Relaxed structures from a DFT study of W on In's site next to interstitial O in InGaZnO4 (P2/m)

They can include metastable forms and reference structures, such as a clean host or a free molecule. Learned potentials proposed many of the starting structures, and made any amorphous part.

A periodic cell (Ga24In23O97WZn24, charge +3), relaxed in HSE06:
169
Lattice="-9.4983 3.2922 -8.6329 -2.0037 -9.8765 8.6329 -7.7547 6.5843 8.6329" pbc="T T T"
O -11.426 4.865 -5.472
O -8.645 3.294 -5.321
In -7.651 1.658 -4.331
In -10.502 -0.017 -4.205
In -10.488 3.302 -4.2
O -6.661 0.016 -3.325
O -12.411 3.299 -3.269
O -9.529 1.636 -3.165
O -9.555 -1.655 -3.146
Zn -6.682 3.264 -1.379
Zn -12.418 6.581 -1.362
Zn -12.456 -0.004 -1.258
Zn -6.706 0.022 -1.332
Ga -3.798 1.632 -1.324
Zn -12.439 3.302 -1.28
Ga -9.588 4.963 -1.279
Ga -9.548 -1.639 -1.196
Ga -9.552 1.671 -1.225
Ga -15.276 8.217 -1.203
O -4.712 -0.016 -1.095
O -10.468 3.296 -1.121
O -10.481 -3.285 -1.019
O -10.451 0.025 -1
O -7.694 -1.628 -0.917
O -13.48 1.669 -0.902
O -7.718 1.66 -0.89
O -13.447 4.959 -0.867
O -3.669 -1.641 0.85
O -9.573 4.932 0.775
O -9.544 -4.969 0.9
O -9.529 -1.643 0.927
O -1.07 -0.09 0.946
O -3.803 1.627 0.913
O -15.311 4.944 0.926
O -15.307 8.222 0.891
O -12.563 -3.329 1.035
O -6.761 -3.274 1.038
O -12.557 -0.014 1.011
O -9.552 1.716 1.015
O -6.781 0.035 1.074
O -12.507 3.292 1.112
O -6.808 3.325 1.067
Ga -7.683 -4.928 1.23
Ga -13.471 -1.67 1.198
Ga -7.682 -1.628 1.232
Ga -13.461 1.641 1.209
Ga -13.449 4.941 1.239
O -12.508 6.581 1.161
Zn -10.573 -3.297 1.271
Zn -10.565 0.018 1.265
Ga -7.703 1.677 1.274
Zn -10.553 -6.595 1.358
Zn -4.8 -3.297 1.359
Zn -4.812 0.013 1.353
Zn -10.54 3.355 1.439
Zn -16.306 6.584 1.367
Ga -1.93 -1.653 1.509
O -13.448 -1.655 3.149
O -8.645 4.942 3.131
O -7.71 -4.915 3.171
O -7.685 -1.63 3.179
O -13.46 1.625 3.163
O -13.494 4.933 3.198
O -13.493 8.276 3.154
O -10.592 -3.299 3.254
O -4.829 -3.258 3.327
O -1.955 -1.652 3.328
O -10.608 0.023 3.256
O -4.841 -0.037 3.325
O -7.698 1.698 3.263
O -16.363 3.293 3.333
O -4.799 3.256 3.322
O -7.256 4.933 3.326
O -16.399 6.585 3.323
O -10.595 3.472 3.496
O -10.6 6.354 3.499
In -12.496 -3.309 4.214
In -9.615 -1.64 4.226
In -12.579 3.251 4.245
In -12.595 6.638 4.208
In -6.767 -6.554 4.309
In -9.628 -4.922 4.287
In -6.756 -3.286 4.308
In -15.323 -1.659 4.31
In -12.506 -0.007 4.258
In -6.753 -0.017 4.333
In -15.357 1.65 4.332
In -9.644 1.622 4.262
In -3.834 1.613 4.298
In -15.407 4.94 4.337
In -3.891 -4.927 4.353
In -3.908 -1.651 4.438
In -6.615 3.217 4.436
W -9.75 4.949 4.791
O -8.669 -6.576 5.288
O -2.93 -6.638 5.281
O -14.355 -3.319 5.298
O -8.67 -3.26 5.291
O -11.539 -1.644 5.338
O -14.361 -0.005 5.337
O -8.679 0.015 5.311
O -14.396 3.3 5.328
O -8.7 3.471 5.264
O -5.782 -8.255 5.353
O -11.55 -4.892 5.426
O -5.826 -4.92 5.446
O -2.915 -3.311 5.388
O -11.542 1.651 5.409
O -11.539 4.934 5.374
O -5.834 -1.65 5.478
O -5.766 1.59 5.489
O -17.263 1.688 5.498
O -9.752 4.932 7.025
Ga -11.562 -1.643 7.207
Zn -2.959 -6.6 7.27
Zn -8.701 -3.241 7.256
Zn -14.426 -0.003 7.324
Zn -8.721 -0.026 7.309
Zn -14.444 3.302 7.32
Ga -5.833 -4.945 7.394
Ga -5.836 -1.652 7.432
Ga -11.539 1.644 7.367
Ga -5.804 1.62 7.447
Ga -17.293 1.66 7.444
O -6.72 -6.618 7.545
O -18.225 -0.006 7.506
O -12.45 3.301 7.549
Zn -8.681 3.281 7.469
O -6.731 3.279 7.524
Ga -11.58 4.938 7.509
Zn -8.674 6.582 7.455
O -9.703 -4.93 7.628
O -6.749 -3.297 7.606
O -12.456 -3.225 7.596
O -12.416 -0.03 7.624
O -6.752 -0.007 7.618
O -3.969 -8.264 7.669
O -3.982 -4.967 7.701
O -9.697 1.65 7.669
O -15.442 1.652 7.719
O -15.429 -1.672 7.751
O -9.796 -1.649 7.77
O -5.824 -4.956 9.543
O -11.538 1.671 9.535
Ga -9.716 -4.934 9.596
O -5.817 -1.652 9.571
O -8.833 3.351 9.602
O -8.825 -3.31 9.702
O -14.534 0.011 9.655
O -8.832 -0.012 9.721
Ga -15.437 -1.639 9.838
Ga -3.976 -8.251 9.861
Ga -9.725 -1.671 9.933
Zn -12.56 0.008 9.914
Ga -9.72 1.638 9.917
Zn -6.822 -6.598 9.962
Zn -12.547 -3.349 10.006
Zn -6.831 -3.31 9.977
O -11.568 -1.684 9.986
Zn -6.837 -0.01 9.978
O -9.702 1.682 11.842
O -9.638 -1.712 11.928
O -12.647 0.077 11.924
O -6.8 -3.29 11.97
In -11.652 -1.611 12.726
In -8.758 0.011 12.974
In -8.613 -3.239 13.094
O -10.704 -3.478 13.9
O -7.71 -4.957 14.133

A periodic cell (Ga24In23O97WZn24, charge +1), relaxed in HSE06:
169
Lattice="-9.4983 3.2922 -8.6329 -2.0037 -9.8765 8.6329 -7.7547 6.5843 8.6329" pbc="T T T"
O -11.434 4.939 -5.457
O -8.584 3.282 -5.306
In -10.694 0.007 -4.579
In -7.581 1.663 -4.26
In -10.501 3.284 -4.338
O -6.639 -0.19 -3.347
O -9.577 1.499 -3.348
O -12.39 3.291 -3.324
O -8.743 -1.642 -2.919
Zn -6.661 -0.044 -1.351
Ga -9.541 1.575 -1.355
Zn -12.416 -0.008 -1.326
Zn -12.431 3.279 -1.335
Zn -6.701 3.264 -1.259
Zn -12.448 6.583 -1.347
Ga -15.295 8.272 -1.262
Ga -3.789 1.642 -1.228
Ga -9.565 4.903 -1.238
O -10.413 -3.232 -1.129
O -10.418 -0.066 -1.114
O -7.717 1.58 -1.052
O -10.437 3.216 -1.109
Ga -9.422 -1.648 -1.043
O -4.702 -0.001 -1.044
O -13.442 1.639 -0.94
O -13.436 4.93 -0.943
O -7.579 -1.645 -0.69
O -15.291 4.955 0.847
O -9.512 -4.914 0.904
O -3.809 -1.666 0.91
O -9.527 1.616 0.921
O -3.764 1.635 0.924
O -9.565 4.908 0.907
O -15.315 8.281 0.893
O -12.505 -3.287 1.023
O -9.527 -1.65 0.975
O -12.519 0.004 1.029
O -1.008 0.014 1.01
O -6.808 3.262 1.006
O -6.789 -3.352 1.117
O -6.769 0.039 1.137
O -12.545 3.298 1.07
O -12.576 6.584 1.089
Ga -13.426 -1.645 1.243
Ga -1.958 -1.623 1.177
Ga -13.47 4.936 1.245
Zn -16.296 6.599 1.249
Zn -10.542 -6.535 1.337
Ga -7.64 -1.651 1.303
Zn -4.795 -0.003 1.332
Ga -13.439 1.644 1.282
Ga -7.71 1.633 1.302
Zn -10.558 3.251 1.311
Ga -7.719 -4.938 1.361
Zn -10.545 -3.308 1.363
Zn -4.818 -3.306 1.371
Zn -10.556 0.004 1.363
O -2.008 -1.584 3.135
O -13.433 -1.649 3.184
O -7.711 -1.639 3.228
O -13.395 1.617 3.229
O -7.714 1.67 3.227
O -15.751 3.33 3.224
O -13.564 4.929 3.224
O -7.697 4.932 3.167
O -15.747 6.54 3.221
O -13.436 8.26 3.211
O -7.738 -4.947 3.27
O -10.597 -3.305 3.335
O -10.597 -0.007 3.333
O -4.86 0.013 3.328
O -10.607 3.292 3.3
O -4.86 3.288 3.295
O -10.62 6.57 3.286
O -4.929 -3.247 3.353
O -17.352 4.939 3.513
W -15.506 4.934 4.229
In -12.505 -3.301 4.315
In -15.374 -1.649 4.28
In -9.635 -1.647 4.336
In -6.757 0.02 4.328
In -3.872 1.649 4.309
In -9.637 1.656 4.321
In -12.49 3.3 4.323
In -6.747 3.305 4.328
In -9.621 4.941 4.288
In -12.51 6.568 4.281
In -6.78 -6.596 4.368
In -9.649 -4.941 4.377
In -4.02 -4.934 4.378
In -6.794 -3.271 4.373
In -3.925 -1.628 4.352
In -12.483 -0.018 4.354
In -15.32 1.621 4.378
O -2.912 -6.582 5.289
O -14.407 -3.29 5.301
O -2.905 -3.295 5.307
O -14.396 -0.027 5.322
O -8.659 0.013 5.326
O -17.341 1.796 5.25
O -8.657 3.305 5.315
O -14.396 3.487 5.279
O -8.668 -6.596 5.377
O -11.573 -4.963 5.448
O -8.681 -3.28 5.369
O -11.525 4.951 5.42
O -5.831 -8.254 5.458
O -5.864 -4.938 5.491
O -11.547 -1.673 5.455
O -5.828 -1.623 5.48
O -11.538 1.652 5.459
O -5.803 1.659 5.455
Ga -17.29 1.714 7.243
Zn -2.91 -6.566 7.287
Zn -14.465 0.007 7.336
Zn -8.688 0.013 7.281
Zn -14.427 3.327 7.288
Zn -8.687 3.293 7.274
Zn -8.673 6.6 7.294
Ga -5.809 -4.941 7.444
Zn -8.699 -3.291 7.352
Ga -11.581 -1.654 7.4
Ga -5.794 -1.646 7.422
Ga -11.579 1.644 7.406
Ga -5.793 1.66 7.393
Ga -11.557 4.938 7.368
O -12.488 -0.017 7.533
O -18.18 0.074 7.477
O -15.468 1.691 7.48
O -12.47 3.31 7.518
O -6.714 -6.595 7.619
O -12.477 -3.318 7.593
O -6.717 -3.291 7.617
O -6.729 0.004 7.617
O -6.721 3.326 7.582
O -3.943 -8.213 7.681
O -9.726 -4.947 7.705
O -3.955 -4.938 7.69
O -15.463 -1.658 7.706
O -9.718 -1.61 7.742
O -9.7 4.931 7.723
O -9.692 1.653 7.763
O -11.634 1.642 9.437
O -11.59 -1.639 9.533
O -5.777 -4.945 9.568
O -5.775 -1.651 9.554
O -14.59 0.028 9.645
O -8.801 -3.306 9.655
Ga -9.735 -1.66 9.813
O -8.792 -0.003 9.848
Ga -9.774 1.652 9.835
O -8.783 3.301 9.82
Ga -3.927 -8.22 9.863
Zn -6.811 -6.603 9.943
Ga -9.718 -4.954 9.857
Zn -12.587 -3.305 9.927
Ga -15.481 -1.638 9.889
Zn -6.798 0.016 9.888
Zn -6.811 -3.292 9.952
Zn -12.602 0.008 9.978
O -10.179 1.661 11.687
O -9.788 -1.712 11.762
O -6.845 -3.269 11.937
O -12.683 -0.029 11.957
In -8.957 -0.009 12.662
In -8.757 -3.285 12.921
In -11.689 -1.664 12.961
O -10.656 -3.291 13.935
O -7.8 -4.918 14.052

A periodic cell (Ga24In23O97WZn24, charge +3), relaxed in DD-r2SCAN (24.7% exact exchange):
169
Lattice="-9.4467 3.2725 -8.5453 -1.9887 -9.8174 8.5453 -7.7065 6.545 8.5453" pbc="T T T"
O -11.359 4.829 -5.429
O -8.6 3.279 -5.27
In -7.609 1.652 -4.288
In -10.443 -0.014 -4.168
In -10.43 3.283 -4.154
O -6.624 0.018 -3.292
O -12.342 3.28 -3.235
O -9.501 -1.642 -3.117
O -9.474 1.626 -3.132
Zn -6.666 0.025 -1.314
Ga -3.777 1.623 -1.323
Zn -12.369 3.281 -1.262
Zn -6.649 3.253 -1.349
Ga -9.539 4.935 -1.263
Zn -12.348 6.543 -1.348
Ga -9.496 -1.629 -1.185
Zn -12.384 -0.006 -1.244
Ga -9.5 1.661 -1.207
Ga -15.186 8.17 -1.19
O -4.684 -0.012 -1.092
O -10.411 3.275 -1.115
O -10.424 -3.264 -1.014
O -10.392 0.024 -0.991
O -7.653 -1.617 -0.914
O -13.408 1.657 -0.9
O -7.676 1.65 -0.883
O -13.369 4.933 -0.862
O -3.642 -1.629 0.827
O -9.539 4.901 0.758
O -9.488 -4.94 0.885
O -9.472 -1.634 0.917
O -1.062 -0.09 0.92
O -3.78 1.617 0.895
O -15.223 4.918 0.912
O -15.222 8.18 0.876
O -12.491 -3.311 1.019
O -6.719 -3.253 1.019
O -12.487 -0.015 0.995
O -9.497 1.706 1.001
O -6.739 0.034 1.052
O -12.44 3.272 1.091
O -6.776 3.308 1.051
O -12.443 6.547 1.147
Ga -7.638 -4.896 1.212
Zn -10.515 -3.278 1.243
Ga -13.393 -1.663 1.172
Ga -7.635 -1.618 1.208
Zn -10.507 0.016 1.241
Ga -13.386 1.629 1.187
Ga -13.372 4.914 1.218
Zn -10.5 -6.551 1.335
Zn -4.77 -3.27 1.331
Zn -4.781 0.01 1.321
Ga -7.656 1.666 1.252
Zn -16.217 6.548 1.336
Zn -10.489 3.331 1.407
Ga -1.916 -1.639 1.482
O -7.668 -4.882 3.136
O -13.369 -1.644 3.105
O -7.636 -1.62 3.139
O -13.377 1.62 3.123
O -8.551 4.913 3.057
O -13.416 8.232 3.117
O -10.526 -3.28 3.211
O -10.541 0.029 3.215
O -7.647 1.684 3.222
O -13.412 4.904 3.158
O -4.799 -3.235 3.285
O -1.941 -1.64 3.288
O -4.81 -0.04 3.28
O -4.765 3.233 3.279
O -16.262 3.279 3.288
O -7.167 4.906 3.296
O -16.303 6.55 3.279
O -10.522 3.46 3.449
O -10.531 6.292 3.442
In -9.572 -4.89 4.248
In -12.423 -3.292 4.152
In -9.555 -1.63 4.173
In -12.43 -0.005 4.201
In -9.579 1.615 4.217
In -3.808 1.601 4.245
In -12.502 3.235 4.2
In -12.52 6.599 4.158
In -6.727 -6.513 4.268
In -3.867 -4.896 4.305
In -6.716 -3.266 4.263
In -15.23 -1.649 4.26
In -6.709 -0.019 4.284
In -15.262 1.643 4.282
In -15.316 4.915 4.289
In -3.883 -1.642 4.39
In -6.569 3.195 4.392
W -9.697 4.925 4.719
O -2.914 -6.607 5.209
O -8.619 -6.534 5.241
O -14.263 -3.3 5.241
O -8.622 -3.235 5.246
O -8.639 3.452 5.193
O -5.735 -8.212 5.279
O -2.895 -3.292 5.333
O -11.471 -1.633 5.272
O -14.268 -0.003 5.283
O -8.626 0.012 5.26
O -11.471 1.645 5.35
O -14.31 3.284 5.273
O -11.482 4.907 5.315
O -11.487 -4.854 5.373
O -5.791 -4.887 5.393
O -5.8 -1.642 5.422
O -5.725 1.574 5.432
O -17.15 1.689 5.442
O -9.693 4.907 6.932
Ga -11.498 -1.63 7.118
Zn -2.94 -6.563 7.182
Zn -8.657 -3.226 7.202
Zn -8.669 -0.029 7.245
Zn -14.356 3.284 7.248
Ga -5.801 -4.916 7.323
Zn -14.338 0 7.252
Ga -11.471 1.638 7.294
Ga -5.805 -1.645 7.357
O -18.116 -0.002 7.411
Ga -5.768 1.609 7.371
Ga -17.189 1.654 7.367
Zn -8.624 3.266 7.372
O -6.688 3.26 7.441
Ga -11.513 4.911 7.415
Zn -8.619 6.547 7.356
O -6.679 -6.582 7.459
O -6.713 -3.278 7.531
O -12.383 -3.193 7.536
O -6.711 -0.007 7.542
O -12.375 3.283 7.467
O -3.944 -8.215 7.581
O -9.656 -4.9 7.557
O -3.958 -4.94 7.614
O -12.337 -0.031 7.554
O -15.35 1.644 7.636
O -9.636 1.646 7.576
O -15.335 -1.66 7.67
O -9.754 -1.638 7.705
O -5.789 -4.929 9.439
O -11.462 1.667 9.428
Ga -9.68 -4.905 9.529
O -5.782 -1.646 9.472
O -8.778 3.337 9.49
O -8.78 -3.295 9.594
O -14.448 0.014 9.55
O -8.778 -0.006 9.606
Ga -3.949 -8.205 9.742
Ga -15.347 -1.623 9.732
Zn -6.787 -6.562 9.848
Ga -9.66 -1.659 9.825
Zn -12.486 0.017 9.8
Ga -9.654 1.637 9.801
Zn -12.481 -3.322 9.867
Zn -6.798 -3.294 9.868
Zn -6.795 -0.009 9.862
O -11.496 -1.67 9.96
O -9.639 1.677 11.71
O -6.748 -3.267 11.843
O -9.544 -1.7 11.796
O -12.58 0.097 11.791
In -11.571 -1.6 12.531
In -8.697 0.015 12.835
In -8.549 -3.216 12.971
O -10.632 -3.449 13.733
O -7.646 -4.93 13.991

A periodic cell (Ga24In23O97WZn24, charge +1), relaxed in DD-r2SCAN (24.7% exact exchange):
169
Lattice="-9.4467 3.2725 -8.5453 -1.9887 -9.8174 8.5453 -7.7065 6.545 8.5453" pbc="T T T"
O -11.369 4.91 -5.414
O -8.536 3.265 -5.263
In -10.619 0.004 -4.544
In -10.443 3.265 -4.3
In -7.538 1.659 -4.211
O -6.61 -0.192 -3.317
O -9.525 1.49 -3.314
O -12.32 3.275 -3.293
O -8.743 -1.626 -2.919
Zn -12.345 -0.003 -1.312
Zn -6.622 -0.04 -1.335
Ga -9.492 1.569 -1.335
Zn -12.362 3.262 -1.32
Zn -12.377 6.545 -1.335
Ga -3.771 1.635 -1.218
Zn -6.661 3.251 -1.246
Ga -9.514 4.878 -1.229
Ga -15.211 8.222 -1.25
O -10.357 -3.21 -1.111
Ga -9.372 -1.635 -1.052
O -10.362 -0.062 -1.097
O -7.674 1.576 -1.051
O -10.38 3.202 -1.101
O -4.676 0.001 -1.039
O -13.368 1.633 -0.94
O -13.366 4.903 -0.938
O -7.542 -1.633 -0.704
O -15.208 4.926 0.837
O -9.453 -4.885 0.874
O -3.787 -1.655 0.893
O -9.471 1.61 0.894
O -3.742 1.627 0.908
O -9.508 4.881 0.892
O -15.227 8.234 0.875
O -12.435 -3.264 0.999
O -9.467 -1.638 0.959
O -12.451 0.008 1.008
O -1.003 0.016 0.987
O -6.77 3.247 0.984
O -12.476 3.279 1.049
O -6.747 -3.33 1.083
O -6.73 0.04 1.105
O -12.505 6.545 1.07
Ga -13.349 -1.632 1.215
Ga -1.947 -1.611 1.155
Ga -13.394 4.907 1.213
Zn -16.207 6.562 1.226
Zn -10.483 -6.494 1.307
Ga -7.67 -4.907 1.328
Zn -10.485 -3.284 1.322
Zn -4.789 -3.285 1.344
Ga -7.595 -1.639 1.274
Zn -10.498 0.004 1.323
Zn -4.769 -0.001 1.302
Ga -13.364 1.636 1.26
Ga -7.664 1.626 1.267
Zn -10.501 3.234 1.28
O -13.354 -1.638 3.14
O -1.994 -1.573 3.094
O -7.651 4.905 3.127
O -7.691 -4.913 3.22
O -7.66 -1.629 3.182
O -13.32 1.61 3.191
O -7.669 1.661 3.178
O -15.658 3.293 3.182
O -4.833 3.27 3.249
O -13.491 4.901 3.178
O -15.654 6.522 3.175
O -10.558 6.535 3.243
O -13.357 8.214 3.169
O -10.535 -3.286 3.282
O -4.896 -3.229 3.31
O -10.536 -0.004 3.281
O -4.83 0.012 3.281
O -10.549 3.274 3.253
O -17.236 4.911 3.41
In -15.284 -1.639 4.229
W -15.42 4.906 4.162
In -9.566 4.913 4.235
In -12.439 6.532 4.23
In -6.738 -6.551 4.314
In -9.591 -4.907 4.323
In -3.99 -4.903 4.338
In -12.431 -3.28 4.261
In -6.752 -3.25 4.322
In -9.577 -1.635 4.275
In -3.896 -1.619 4.301
In -12.408 -0.018 4.3
In -6.716 0.021 4.274
In -9.58 1.647 4.264
In -3.849 1.64 4.254
In -12.42 3.282 4.272
In -6.708 3.286 4.276
In -15.231 1.611 4.351
O -2.884 -6.541 5.232
O -14.322 -3.27 5.242
O -2.875 -3.272 5.248
O -17.244 1.793 5.2
O -14.32 3.478 5.225
O -8.613 -6.548 5.32
O -8.631 -3.256 5.306
O -14.307 -0.033 5.269
O -8.609 0.013 5.264
O -8.608 3.285 5.255
O -5.798 -8.202 5.398
O -11.506 -4.931 5.386
O -5.831 -4.906 5.431
O -11.476 -1.664 5.391
O -5.792 -1.612 5.418
O -11.471 1.643 5.396
O -5.769 1.65 5.393
O -11.463 4.924 5.358
Zn -2.889 -6.525 7.214
Zn -8.636 0.012 7.205
Ga -17.193 1.705 7.181
Zn -14.339 3.308 7.221
Zn -8.636 3.274 7.201
Zn -8.621 6.56 7.221
Zn -8.646 -3.268 7.274
Ga -11.512 -1.644 7.319
Ga -5.761 -1.634 7.344
Zn -14.375 0.004 7.265
Ga -11.509 1.634 7.325
Ga -5.763 1.651 7.314
Ga -11.491 4.91 7.29
Ga -5.778 -4.908 7.366
O -18.075 0.073 7.397
O -15.376 1.679 7.387
O -12.395 3.29 7.435
O -6.673 -6.553 7.538
O -12.404 -3.296 7.511
O -6.678 -3.268 7.533
O -12.41 -0.017 7.453
O -6.691 0.006 7.533
O -6.682 3.306 7.5
O -3.92 -8.162 7.594
O -9.67 -4.912 7.617
O -3.934 -4.906 7.601
O -15.374 -1.649 7.621
O -9.645 4.903 7.634
O -9.661 -1.6 7.654
O -9.635 1.642 7.674
O -11.561 1.633 9.338
O -11.519 -1.629 9.432
O -5.74 -1.639 9.449
O -5.742 -4.911 9.467
O -8.747 -3.284 9.549
O -14.502 0.028 9.535
Ga -3.9 -8.169 9.748
Ga -9.658 -4.921 9.747
Ga -9.676 -1.651 9.706
O -8.742 -0.004 9.738
Ga -9.712 1.643 9.727
O -8.733 3.284 9.706
Zn -6.772 -6.561 9.827
Zn -12.514 -3.284 9.813
Zn -6.772 -3.267 9.843
Ga -15.388 -1.628 9.776
Zn -6.762 0.016 9.781
Zn -12.525 0.009 9.863
O -9.726 -1.7 11.637
O -10.11 1.653 11.567
O -6.801 -3.244 11.814
O -12.602 -0.024 11.827
In -8.886 -0.003 12.522
In -8.702 -3.262 12.79
In -11.612 -1.65 12.823
O -10.592 -3.272 13.791
O -7.75 -4.889 13.906

A periodic cell (Ga24In23O97WZn24, charge +3), relaxed in r2SCAN:
169
Lattice="-9.5138 3.2959 -8.5977 -2.0024 -9.8877 8.5977 -7.7605 6.5918 8.5977" pbc="T T T"
O -11.442 4.863 -5.465
O -8.661 3.303 -5.305
In -7.663 1.663 -4.313
In -10.517 -0.014 -4.193
In -10.505 3.307 -4.176
O -6.67 0.017 -3.305
O -12.433 3.305 -3.247
O -9.568 -1.655 -3.133
O -9.54 1.637 -3.146
Zn -6.693 3.272 -1.356
Zn -12.434 6.589 -1.355
Zn -6.713 0.024 -1.319
Ga -3.802 1.633 -1.324
Zn -12.456 3.307 -1.265
Ga -9.604 4.971 -1.271
Ga -9.565 -1.64 -1.19
Zn -12.473 -0.005 -1.249
Ga -9.568 1.674 -1.208
Ga -15.297 8.227 -1.194
O -4.722 -0.015 -1.093
O -10.489 3.302 -1.122
O -10.505 -3.287 -1.013
O -10.471 0.025 -0.992
O -7.704 -1.629 -0.918
O -13.499 1.671 -0.905
O -7.726 1.661 -0.887
O -13.462 4.97 -0.867
O -3.67 -1.641 0.838
O -9.596 4.934 0.765
O -9.559 -4.978 0.889
O -9.541 -1.645 0.92
O -1.062 -0.092 0.925
O -3.809 1.628 0.894
O -15.332 4.954 0.915
O -15.332 8.238 0.879
O -12.575 -3.334 1.024
O -6.762 -3.278 1.02
O -12.57 -0.014 0.994
O -9.567 1.72 0.996
O -6.813 3.329 1.047
O -6.781 0.034 1.052
O -12.519 3.297 1.09
Ga -7.69 -4.933 1.216
Zn -10.589 -3.302 1.246
Ga -13.487 -1.674 1.175
Ga -7.687 -1.63 1.211
Zn -10.58 0.017 1.245
Ga -13.477 1.643 1.191
Ga -13.464 4.95 1.223
O -12.522 6.593 1.15
Zn -10.573 -6.599 1.345
Zn -4.803 -3.293 1.337
Zn -4.814 0.009 1.326
Ga -7.709 1.677 1.253
Zn -16.331 6.595 1.343
Zn -10.559 3.356 1.42
Ga -1.927 -1.651 1.49
O -13.465 -1.653 3.12
O -13.473 1.631 3.139
O -8.633 4.955 3.081
O -13.512 8.292 3.133
O -7.723 -4.918 3.152
O -10.599 -3.304 3.222
O -7.691 -1.632 3.154
O -10.617 0.029 3.226
O -7.703 1.698 3.235
O -13.509 4.937 3.174
O -4.833 -3.257 3.299
O -1.955 -1.65 3.31
O -4.845 -0.039 3.293
O -16.376 3.302 3.3
O -4.803 3.258 3.291
O -7.22 4.943 3.293
O -16.418 6.596 3.294
O -10.6 3.475 3.464
O -10.611 6.337 3.456
In -12.511 -3.315 4.171
In -9.624 -1.64 4.197
In -12.518 -0.004 4.228
In -9.649 1.628 4.244
In -12.589 3.258 4.228
In -12.607 6.645 4.184
In -6.774 -6.56 4.297
In -9.639 -4.924 4.274
In -3.894 -4.93 4.33
In -6.764 -3.288 4.288
In -15.338 -1.661 4.286
In -6.759 -0.018 4.308
In -3.837 1.614 4.271
In -15.371 1.655 4.307
In -15.423 4.949 4.315
In -3.91 -1.652 4.416
In -6.62 3.218 4.419
W -9.759 4.963 4.752
O -2.936 -6.657 5.244
O -8.697 3.476 5.237
O -5.772 -8.27 5.316
O -8.68 -6.581 5.279
O -14.364 -3.323 5.278
O -8.683 -3.255 5.283
O -11.553 -1.647 5.303
O -14.371 -0.003 5.323
O -8.689 0.013 5.299
O -14.411 3.307 5.313
O -11.568 -4.884 5.406
O -5.832 -4.92 5.429
O -2.916 -3.315 5.372
O -11.554 1.653 5.391
O -11.56 4.94 5.353
O -5.842 -1.652 5.458
O -5.766 1.584 5.467
O -17.269 1.706 5.478
O -9.757 4.943 6.992
Zn -2.961 -6.61 7.225
Zn -8.717 -3.244 7.247
Ga -11.582 -1.642 7.16
Zn -14.442 -0.001 7.3
Zn -8.732 -0.03 7.292
Ga -11.552 1.649 7.346
Zn -14.457 3.308 7.297
Ga -5.843 -4.95 7.37
Ga -5.847 -1.655 7.405
Ga -5.811 1.621 7.419
Ga -17.312 1.666 7.415
Zn -8.686 3.291 7.421
Zn -8.678 6.593 7.406
O -6.728 -6.63 7.51
O -18.247 -0.003 7.453
O -12.467 3.308 7.519
O -6.741 3.283 7.489
Ga -11.591 4.945 7.462
O -3.965 -8.273 7.633
O -9.717 -4.935 7.595
O -6.764 -3.3 7.583
O -12.473 -3.215 7.594
O -12.429 -0.035 7.61
O -6.765 -0.006 7.595
O -9.699 1.657 7.632
O -3.982 -4.977 7.662
O -15.442 -1.675 7.715
O -15.455 1.657 7.686
O -9.826 -1.648 7.755
O -5.832 -4.964 9.495
O -5.823 -1.656 9.529
O -11.548 1.678 9.482
O -8.833 3.363 9.547
Ga -9.732 -4.94 9.577
O -8.831 -3.315 9.64
O -14.545 0.012 9.6
O -8.836 -0.009 9.66
Ga -3.974 -8.264 9.798
Ga -15.453 -1.637 9.79
Zn -6.829 -6.611 9.904
Zn -12.566 -3.349 9.927
Zn -6.842 -3.315 9.925
Ga -9.729 -1.672 9.882
Zn -12.573 0.014 9.856
Zn -6.843 -0.008 9.919
Ga -9.721 1.647 9.855
O -11.58 -1.684 10.035
O -9.708 1.689 11.778
O -6.8 -3.293 11.909
O -9.607 -1.717 11.865
O -12.672 0.104 11.854
In -11.654 -1.612 12.598
In -8.76 0.015 12.911
In -8.611 -3.24 13.058
O -10.704 -3.47 13.833
O -7.704 -4.967 14.077
